Relaxed structures: P4/nmm LaOF(001) on P63/mmc YSF(10-10)

4 cells of LaOF(001) on 1 of YSF(10-10), with [100] along [1-210]; the film is strained by +2.9% and −0.8% in the plane and −0.7% along its normal. The learned potential PET-MAD placed the film on the substrate, for up to three pairs of terminations. DFT then relaxed up to 6 Å on each side of the interface, with the rest of the substrate held and the rest of the film rigid, and the same atoms of each slab alone.

The interface (56 F, 32 La, 32 O, 24 S and 24 Y atoms), relaxed in r2SCAN+rVV10:
168
Lattice="4.0266 0 0 0 16.708 0 0 0 57.6" pbc="T T F"
F 2.008 4.375 6.585
S 0.001 1.467 7.142
S 0.004 6.968 7.446
Y 4.019 4.144 7.496
Y 2.016 8.198 8.645
Y 2.014 0.692 8.665
F 2.014 12.564 8.694
F 2.017 3.252 8.846
S 0.004 15.524 9.571
F 0.003 4.552 9.66
S 0 9.873 9.671
Y 4.026 12.713 9.828
Y 2.012 4.185 10.95
S 2.015 6.934 10.988
F 2.017 13.079 11.04
S 2.013 1.499 11.217
F 4.025 4.122 12.021
F 0.002 12.199 12.036
Y 0.002 8.441 12.062
Y 0.001 16.642 12.075
F 2.013 4.177 13.257
S 2.013 9.796 13.257
Y 2.013 12.531 13.257
S 2.013 15.266 13.257
S 0 1.442 14.42
Y 0 4.177 14.42
S 0 6.912 14.42
F 0 12.531 14.42
Y 2.013 0 15.582
F 2.013 4.177 15.582
Y 2.013 8.354 15.582
F 2.013 12.531 15.582
F 0 4.177 16.744
S 0 9.796 16.744
Y 0 12.531 16.744
S 0 15.266 16.744
S 2.013 1.442 17.907
Y 2.013 4.177 17.907
S 2.013 6.912 17.907
F 2.013 12.531 17.907
Y 0 0 19.069
F 0 4.177 19.069
Y 0 8.354 19.069
F 0 12.531 19.069
F 2.013 4.177 20.232
S 2.013 9.796 20.232
Y 2.013 12.531 20.232
S 2.013 15.266 20.232
S 0 1.442 21.394
Y 0 4.177 21.394
S 0 6.912 21.394
F 0 12.531 21.394
Y 2.015 0.035 22.584
F 2.009 3.834 22.602
Y 2.012 8.354 22.578
F 2.016 12.331 22.58
F 4.021 4.628 23.622
S 4.025 9.801 23.689
Y 0.005 12.556 23.655
S 0.002 15.298 23.742
Y 2.003 4.245 24.829
F 2.023 13.032 24.844
S 2.018 1.468 24.916
S 2.01 7.002 24.953
F 0.012 11.973 25.835
F 4.011 4.101 25.955
Y 0.008 0.048 26.117
Y 4.026 8.467 26.116
Y 2.039 12.554 27.005
S 2.029 15.344 27.441
S 2.019 9.809 27.52
F 4.004 1.405 27.748
F 3.99 7.012 27.664
F 0.028 12.901 28
F 1.698 4.297 29.065
F 2.045 12.433 29.243
La 0.101 2.412 29.895
La 0.105 6.274 29.907
La 0.056 10.701 29.917
La 0.059 14.687 29.884
O 0.07 0.175 30.953
O 0.071 8.497 30.95
O 2.085 2.248 31.123
O 2.089 6.415 31.12
O 2.073 14.789 31.113
O 0.027 4.34 31.246
O 2.072 10.566 31.191
O 0.054 12.699 31.191
La 2.081 0.164 32.278
La 2.082 8.502 32.295
La 2.063 4.333 32.42
La 2.069 12.686 32.39
F 0.056 0.155 34.001
F 2.069 2.243 33.98
F 0.056 4.332 34.001
F 2.069 6.42 33.98
F 0.056 8.509 34.001
F 2.069 10.597 33.98
F 0.056 12.686 34.001
F 2.069 14.774 33.98
La 0.056 2.244 35.627
La 0.056 6.421 35.627
La 0.056 10.598 35.627
La 0.056 14.775 35.627
O 0.056 0.155 36.852
O 2.069 2.244 36.886
O 0.056 4.332 36.852
O 2.069 6.421 36.886
O 0.056 8.509 36.852
O 2.069 10.598 36.886
O 0.056 12.686 36.852
O 2.069 14.775 36.886
La 2.069 0.155 38.111
La 2.069 4.332 38.111
La 2.069 8.509 38.111
La 2.069 12.686 38.111
F 2.069 2.243 39.737
F 2.069 6.42 39.737
F 2.069 10.597 39.737
F 2.069 14.774 39.737
F 0.056 0.155 39.759
F 0.056 4.332 39.759
F 0.056 8.509 39.759
F 0.056 12.686 39.759
La 0.056 2.244 41.385
La 0.056 6.421 41.385
La 0.056 10.598 41.385
La 0.056 14.775 41.385
O 0.056 0.155 42.61
O 2.069 2.244 42.643
O 0.056 4.332 42.61
O 2.069 6.421 42.643
O 0.056 8.509 42.61
O 2.069 10.598 42.643
O 0.056 12.686 42.61
O 2.069 14.775 42.643
La 2.069 0.155 43.869
La 2.069 4.332 43.869
La 2.069 8.509 43.869
La 2.069 12.686 43.869
F 0.056 0.155 45.516
F 2.069 2.243 45.495
F 0.056 4.332 45.516
F 2.069 6.42 45.495
F 0.056 8.509 45.516
F 2.069 10.597 45.495
F 0.056 12.686 45.516
F 2.069 14.774 45.495
La 0.05 2.243 47.158
La 0.05 6.42 47.158
La 0.05 10.597 47.158
La 0.05 14.774 47.158
O 2.068 2.245 48.302
O 2.068 6.422 48.302
O 2.068 10.599 48.302
O 2.068 14.776 48.302
O 0.055 0.153 48.52
O 0.055 4.33 48.52
O 0.055 8.508 48.52
O 0.055 12.684 48.52
La 2.068 0.147 49.676
La 2.068 4.324 49.676
La 2.068 8.501 49.676
La 2.068 12.678 49.676
F 2.098 2.242 51.012
F 2.098 6.419 51.012
F 2.098 10.596 51.012
F 2.098 14.773 51.012

The strained slab of P4/nmm LaOF(001) alone (32 F, 32 La and 32 O atoms), relaxed in r2SCAN+rVV10:
96
Lattice="4.0266 0 0 0 16.708 0 0 0 35.84" pbc="T T F"
F 0.03 0.089 6.646
F 0.062 8.442 6.646
F 2.065 3.042 6.818
F 2.069 11.391 6.816
La 0.051 2.192 7.96
La 0.054 10.544 7.96
La 0.054 6.579 8.107
La 0.053 14.934 8.107
O 0.053 4.367 9.166
O 2.067 6.468 9.21
O 0.054 12.721 9.165
O 2.068 14.823 9.21
O 0.055 0.142 9.366
O 2.067 2.204 9.388
O 0.054 8.496 9.366
O 2.068 10.558 9.389
La 2.066 4.299 10.452
La 2.068 12.653 10.451
La 2.068 0.207 10.603
La 2.067 8.561 10.603
F 0.054 0.173 12.184
F 2.068 2.261 12.163
F 0.054 4.35 12.184
F 2.068 6.438 12.163
F 0.054 8.527 12.184
F 2.068 10.615 12.163
F 0.054 12.704 12.184
F 2.068 14.792 12.163
La 0.054 2.262 13.811
La 0.054 6.439 13.811
La 0.054 10.616 13.811
La 0.054 14.793 13.811
O 0.054 0.173 15.036
O 0.054 4.35 15.036
O 0.054 8.527 15.036
O 0.054 12.704 15.036
O 2.068 2.262 15.069
O 2.068 6.439 15.069
O 2.068 10.616 15.069
O 2.068 14.793 15.069
La 2.067 0.173 16.295
La 2.067 4.35 16.295
La 2.067 8.527 16.295
La 2.067 12.704 16.295
F 0.054 0.173 17.942
F 2.068 2.261 17.921
F 0.054 4.35 17.942
F 2.068 6.438 17.921
F 0.054 8.527 17.942
F 2.068 10.615 17.921
F 0.054 12.704 17.942
F 2.068 14.792 17.921
La 0.054 2.262 19.569
La 0.054 6.439 19.569
La 0.054 10.616 19.569
La 0.054 14.793 19.569
O 0.054 0.173 20.794
O 2.068 2.262 20.827
O 0.054 4.35 20.794
O 2.068 6.439 20.827
O 0.054 8.527 20.794
O 2.068 10.616 20.827
O 0.054 12.704 20.794
O 2.068 14.793 20.827
La 2.067 0.173 22.053
La 2.067 4.35 22.053
La 2.067 8.527 22.053
La 2.067 12.704 22.053
F 0.054 0.173 23.7
F 2.068 2.261 23.679
F 0.054 4.35 23.7
F 2.068 6.438 23.679
F 0.054 8.527 23.7
F 2.068 10.615 23.679
F 0.054 12.704 23.7
F 2.068 14.792 23.679
La 0.048 2.261 25.342
La 0.048 6.438 25.342
La 0.048 10.615 25.342
La 0.048 14.792 25.342
O 2.066 2.263 26.485
O 2.066 6.44 26.485
O 2.066 10.617 26.485
O 2.066 14.794 26.485
O 0.053 0.172 26.704
O 0.053 4.349 26.704
O 0.053 8.526 26.704
O 0.053 12.703 26.704
La 2.066 0.165 27.86
La 2.066 4.342 27.86
La 2.066 8.519 27.86
La 2.066 12.696 27.86
F 2.096 2.26 29.196
F 2.096 6.437 29.196
F 2.096 10.614 29.196
F 2.096 14.791 29.196
